Relaxed structures: R-3 MgPdF6(11-20) on C2/m In2Ge2O7(110)

2 cells of MgPdF6(11-20) on 3 of In2Ge2O7(110), with [1-10-1] along [1-10]; the film is strained by +4.3% and +2.7% in the plane and −2.9% along its normal. The learned potential PET-MAD placed the film on the substrate, for up to three pairs of terminations. DFT then relaxed up to 6 Å on each side of the interface, with the rest of the substrate held and the rest of the film rigid, and the same atoms of each slab alone.

The interface (96 F, 24 Ge, 24 In, 16 Mg, 84 O and 16 Pd atoms), relaxed in r2SCAN+rVV10:
260
Lattice="-0.714 5.485 0 -14.8155 0 0 0 0 53.76" pbc="T T F"
O -14.989 2.613 6.601
O -10.051 2.613 6.601
O -5.112 2.613 6.601
O -11.846 0.142 6.86
O -6.907 0.142 6.86
O -1.969 0.142 6.86
In -13.558 3.894 7.382
In -8.619 3.894 7.382
In -3.681 3.894 7.382
Ge -11.021 1.515 7.581
Ge -6.083 1.515 7.581
Ge -1.144 1.515 7.581
O -12.19 2.593 8.406
O -7.251 2.593 8.406
O -2.313 2.593 8.406
O -14.847 0.961 8.816
O -9.908 0.961 8.816
O -4.97 0.961 8.816
O -14.202 4.074 9.353
O -9.264 4.074 9.353
O -4.325 4.074 9.353
Ge -15.125 5.358 10.104
Ge -10.187 5.358 10.104
Ge -5.248 5.358 10.104
In -12.749 2.867 10.476
In -7.81 2.867 10.476
In -2.872 2.867 10.476
O -11.592 4.682 10.904
O -6.653 4.682 10.904
O -1.715 4.682 10.904
O -13.474 0.969 11.104
O -8.535 0.969 11.104
O -3.597 0.969 11.104
O -11.312 2.071 11.988
O -6.374 2.071 11.988
O -1.435 2.071 11.988
O -13.949 3.906 11.973
O -9.011 3.906 11.973
O -4.072 3.906 11.973
In -12.019 0.142 12.514
In -7.081 0.142 12.514
In -2.142 0.142 12.514
Ge -10.341 3.225 12.89
Ge -5.402 3.225 12.89
Ge -0.464 3.225 12.89
O -11.312 4.422 13.733
O -6.374 4.422 13.733
O -1.435 4.422 13.733
O -14.488 2.309 14.124
O -9.55 2.309 14.124
O -4.611 2.309 14.124
O -12.726 0.197 14.514
O -7.787 0.197 14.514
O -2.849 0.197 14.514
Ge -13.697 1.394 15.357
Ge -8.759 1.394 15.357
Ge -3.82 1.394 15.357
In -12.019 4.477 15.733
In -7.081 4.477 15.733
In -2.142 4.477 15.733
O -10.089 0.713 16.274
O -5.151 0.713 16.274
O -0.212 0.713 16.274
O -12.726 2.547 16.259
O -7.787 2.547 16.259
O -2.849 2.547 16.259
O -12.521 0.009 17.223
O -7.582 0.009 17.223
O -2.644 0.009 17.223
O -10.598 3.659 17.238
O -5.66 3.659 17.238
O -0.721 3.659 17.238
In -11.305 1.73 17.765
In -6.367 1.73 17.765
In -1.428 1.73 17.765
Ge -14.565 4.813 18.14
Ge -9.627 4.813 18.14
Ge -4.688 4.813 18.14
O -14.823 0.525 18.983
O -9.884 0.525 18.983
O -4.946 0.525 18.983
O -13.774 3.897 19.374
O -8.836 3.897 19.374
O -3.897 3.897 19.374
O -12.012 1.784 19.764
O -7.073 1.784 19.764
O -2.135 1.784 19.764
Ge -12.983 2.982 20.607
Ge -8.045 2.982 20.607
Ge -3.106 2.982 20.607
In -10.591 0.58 20.983
In -5.652 0.58 20.983
In -0.714 0.58 20.983
O -14.313 2.301 21.524
O -9.375 2.301 21.524
O -4.437 2.301 21.524
O -12.012 4.135 21.509
O -7.073 4.135 21.509
O -2.135 4.135 21.509
O -14.727 5.212 22.22
O -9.863 5.209 22.337
O -11.77 1.576 22.49
O -6.774 1.495 22.621
O -1.891 1.526 22.642
O -4.956 5.284 22.681
In -0.654 3.336 22.883
In -10.524 3.301 23.035
In -5.733 3.336 23.104
Ge -13.077 0.752 23.291
Ge -8.178 0.735 23.395
Ge -3.278 0.968 23.566
O -14.199 1.835 24.102
O -9.028 2.04 24.162
O -4.157 2.327 24.293
O -13.115 4.994 24.289
O -8.391 4.851 24.373
O -0.968 3.925 24.848
O -2.651 0.085 25.022
O -11.395 3.017 24.997
O -6.158 3.875 25.265
Ge -12.2 4.455 25.692
Ge -1.941 4.968 25.873
In -14.587 2.508 25.968
Ge -7.736 4.502 25.976
O -10.848 5.455 25.973
In -9.867 1.962 26.107
In -4.43 3.327 26.193
O -0.267 0.675 26.788
O -13.492 3.942 26.769
O -8.498 3.223 26.873
O -2.573 3.738 26.929
O -7.005 0.412 26.964
F -4.623 1.548 27.327
F -11.819 1.586 27.384
F -5.114 4.442 28.041
F -2.224 0.678 28.25
F -9.469 1.004 28.386
F -11.828 4.471 28.359
Mg -0.256 0.476 28.832
Mg -7.571 0.565 28.793
Pd -4.011 0.638 28.913
Pd -11.27 0.719 29.01
F -13.171 0.525 29.412
F -5.786 0.681 29.629
F -1.201 4.206 29.584
F -3.673 2.355 29.699
F -11.204 2.503 29.746
F -8.613 4.314 29.681
F -0.798 1.662 30.303
F -8.175 1.702 30.388
F -4.039 5.17 30.428
F -13.604 3.385 30.564
F -6.182 3.424 30.563
F -11.399 5.35 30.633
Pd -7.979 3.397 31.242
Pd -0.587 3.355 31.201
Mg -4.316 3.388 31.277
Mg -11.689 3.486 31.303
F -2.395 3.341 31.862
F -9.771 3.367 31.929
F -15.185 5.078 32.02
F -4.595 1.605 32.111
F -12.015 1.653 32.143
F -7.737 5.116 32.067
F -14.794 2.428 32.756
F -7.347 2.438 32.78
F -12.431 4.42 32.884
F -4.985 4.423 32.855
F -9.568 0.603 32.987
F -2.162 0.605 32.968
Pd -11.369 0.659 33.647
Mg -7.669 0.656 33.646
Pd -3.961 0.659 33.647
Mg -0.261 0.656 33.646
F -13.17 0.722 34.317
F -5.762 0.722 34.317
F -11.021 2.38 34.44
F -3.614 2.38 34.44
F -8.645 4.347 34.463
F -1.237 4.347 34.463
F -8.363 1.681 35.213
F -0.955 1.681 35.213
F -11.47 5.192 35.191
F -4.062 5.192 35.191
F -13.634 3.319 35.329
F -6.226 3.319 35.329
Mg -11.73 3.399 36.006
Pd -8.022 3.402 36.007
Mg -4.322 3.399 36.006
Pd -0.614 3.402 36.007
F -9.823 3.465 36.678
F -2.415 3.465 36.678
F -11.992 1.604 36.824
F -4.584 1.604 36.824
F -15.082 5.123 36.801
F -7.675 5.123 36.801
F -14.817 2.449 37.551
F -7.409 2.449 37.551
F -12.424 4.424 37.574
F -5.016 4.424 37.574
F -9.573 0.576 37.689
F -2.166 0.576 37.689
Pd -11.369 0.659 38.367
Mg -7.669 0.656 38.366
Pd -3.961 0.659 38.367
Mg -0.261 0.656 38.366
F -13.17 0.722 39.038
F -5.762 0.722 39.038
F -11.021 2.38 39.161
F -3.614 2.38 39.161
F -8.645 4.347 39.184
F -1.237 4.347 39.184
F -8.363 1.681 39.934
F -0.955 1.681 39.934
F -11.47 5.192 39.911
F -4.062 5.192 39.911
F -13.634 3.319 40.05
F -6.226 3.319 40.05
Mg -11.73 3.399 40.726
Pd -8.022 3.402 40.728
Mg -4.322 3.399 40.726
Pd -0.614 3.402 40.728
F -9.831 3.44 41.407
F -2.423 3.44 41.407
F -12.031 1.559 41.495
F -4.623 1.559 41.495
F -15.106 5.121 41.537
F -7.698 5.121 41.537
F -14.784 2.44 42.263
F -7.377 2.44 42.263
F -9.574 0.618 42.385
F -2.166 0.618 42.385
F -12.368 4.383 42.395
F -4.96 4.383 42.395
Pd -11.373 0.681 43.051
Mg -7.676 0.653 43.14
Pd -3.965 0.681 43.051
Mg -0.268 0.653 43.14
F -13.151 0.75 43.784
F -5.743 0.75 43.784
F -11.053 2.432 43.752
F -3.646 2.432 43.752
F -8.629 4.378 43.997
F -1.221 4.378 43.997
F -8.301 1.677 44.687
F -0.894 1.677 44.687
F -11.457 5.381 44.705
F -4.049 5.381 44.705
F -13.562 3.427 45.159
F -6.154 3.427 45.159
Mg -11.634 3.552 45.154
Mg -4.226 3.552 45.154
Pd -8.067 3.397 45.614
Pd -0.659 3.397 45.614
F -9.965 3.353 46.098
F -2.557 3.353 46.098
F -15.264 5.031 46.471
F -7.856 5.031 46.471
F -15.024 2.484 47.165
F -7.616 2.484 47.165

The strained slab of R-3 MgPdF6(11-20) alone (96 F, 16 Mg and 16 Pd atoms), relaxed in r2SCAN+rVV10:
128
Lattice="-0.714 5.485 0 -14.8155 0 0 0 0 33.6" pbc="T T F"
F -4.402 1.548 6.85
F -11.81 1.548 6.85
F -12.292 4.475 7.54
F -4.885 4.475 7.541
F -9.451 0.646 7.883
F -2.044 0.645 7.883
Pd -11.34 0.627 8.391
Pd -3.933 0.627 8.391
Mg -7.752 0.48 8.773
Mg -0.344 0.48 8.773
F -13.25 0.62 8.843
F -5.843 0.62 8.844
F -11.081 2.346 9.31
F -3.673 2.346 9.31
F -8.64 4.143 9.3
F -1.232 4.143 9.3
F -11.489 5.132 10.01
F -4.081 5.132 10.01
F -8.329 1.595 10.198
F -0.921 1.595 10.198
F -13.656 3.28 10.216
F -6.248 3.28 10.216
Mg -11.708 3.376 10.825
Mg -4.3 3.376 10.825
Pd -8.023 3.331 10.933
Pd -0.615 3.331 10.933
F -9.815 3.382 11.607
F -2.407 3.382 11.607
F -15.147 5.095 11.627
F -7.739 5.095 11.627
F -12.011 1.584 11.737
F -4.603 1.584 11.737
F -14.786 2.443 12.485
F -7.378 2.443 12.485
F -12.407 4.387 12.453
F -4.999 4.386 12.453
F -9.571 0.577 12.592
F -2.163 0.577 12.592
Pd -11.376 0.615 13.261
Mg -7.676 0.612 13.26
Pd -3.968 0.615 13.261
Mg -0.268 0.612 13.26
F -13.177 0.678 13.932
F -5.769 0.678 13.932
F -11.028 2.336 14.055
F -3.621 2.336 14.055
F -8.652 4.303 14.078
F -1.244 4.303 14.078
F -8.37 1.637 14.828
F -0.962 1.637 14.828
F -11.477 5.147 14.805
F -4.069 5.147 14.805
F -13.641 3.274 14.943
F -6.233 3.274 14.943
Mg -11.736 3.354 15.62
Pd -8.029 3.357 15.622
Mg -4.329 3.354 15.62
Pd -0.621 3.357 15.622
F -9.83 3.42 16.292
F -2.422 3.42 16.292
F -11.999 1.56 16.438
F -4.591 1.56 16.438
F -15.089 5.078 16.415
F -7.681 5.078 16.415
F -14.824 2.405 17.166
F -7.416 2.405 17.166
F -12.43 4.379 17.188
F -5.023 4.379 17.188
F -9.58 0.532 17.304
F -2.172 0.532 17.304
Pd -11.376 0.615 17.982
Mg -7.676 0.612 17.98
Pd -3.968 0.615 17.982
Mg -0.268 0.612 17.98
F -13.177 0.678 18.652
F -5.769 0.678 18.652
F -11.028 2.336 18.775
F -3.621 2.336 18.775
F -8.652 4.303 18.798
F -1.244 4.303 18.798
F -8.37 1.637 19.548
F -0.962 1.637 19.548
F -11.477 5.147 19.526
F -4.069 5.147 19.526
F -13.641 3.274 19.664
F -6.233 3.274 19.664
Mg -11.736 3.354 20.341
Pd -8.029 3.357 20.342
Mg -4.329 3.354 20.341
Pd -0.621 3.357 20.342
F -9.838 3.395 21.022
F -2.43 3.395 21.022
F -12.038 1.514 21.11
F -4.63 1.514 21.11
F -15.112 5.077 21.152
F -7.705 5.077 21.152
F -14.791 2.396 21.878
F -7.384 2.396 21.878
F -9.581 0.573 21.999
F -2.173 0.573 21.999
F -12.374 4.339 22.009
F -4.967 4.339 22.009
Pd -11.38 0.637 22.666
Pd -3.972 0.637 22.666
Mg -7.683 0.609 22.754
Mg -0.275 0.609 22.754
F -13.158 0.706 23.398
F -5.75 0.706 23.398
F -11.06 2.387 23.366
F -3.652 2.387 23.366
F -8.636 4.333 23.612
F -1.228 4.333 23.612
F -8.308 1.633 24.302
F -0.9 1.633 24.302
F -11.463 5.337 24.32
F -4.056 5.337 24.32
F -13.568 3.382 24.774
F -6.16 3.382 24.774
Mg -11.64 3.507 24.768
Mg -4.232 3.507 24.768
Pd -8.074 3.352 25.228
Pd -0.666 3.352 25.228
F -9.972 3.309 25.713
F -2.564 3.309 25.713
F -15.271 4.987 26.085
F -7.863 4.987 26.085
F -15.03 2.439 26.78
F -7.623 2.439 26.78
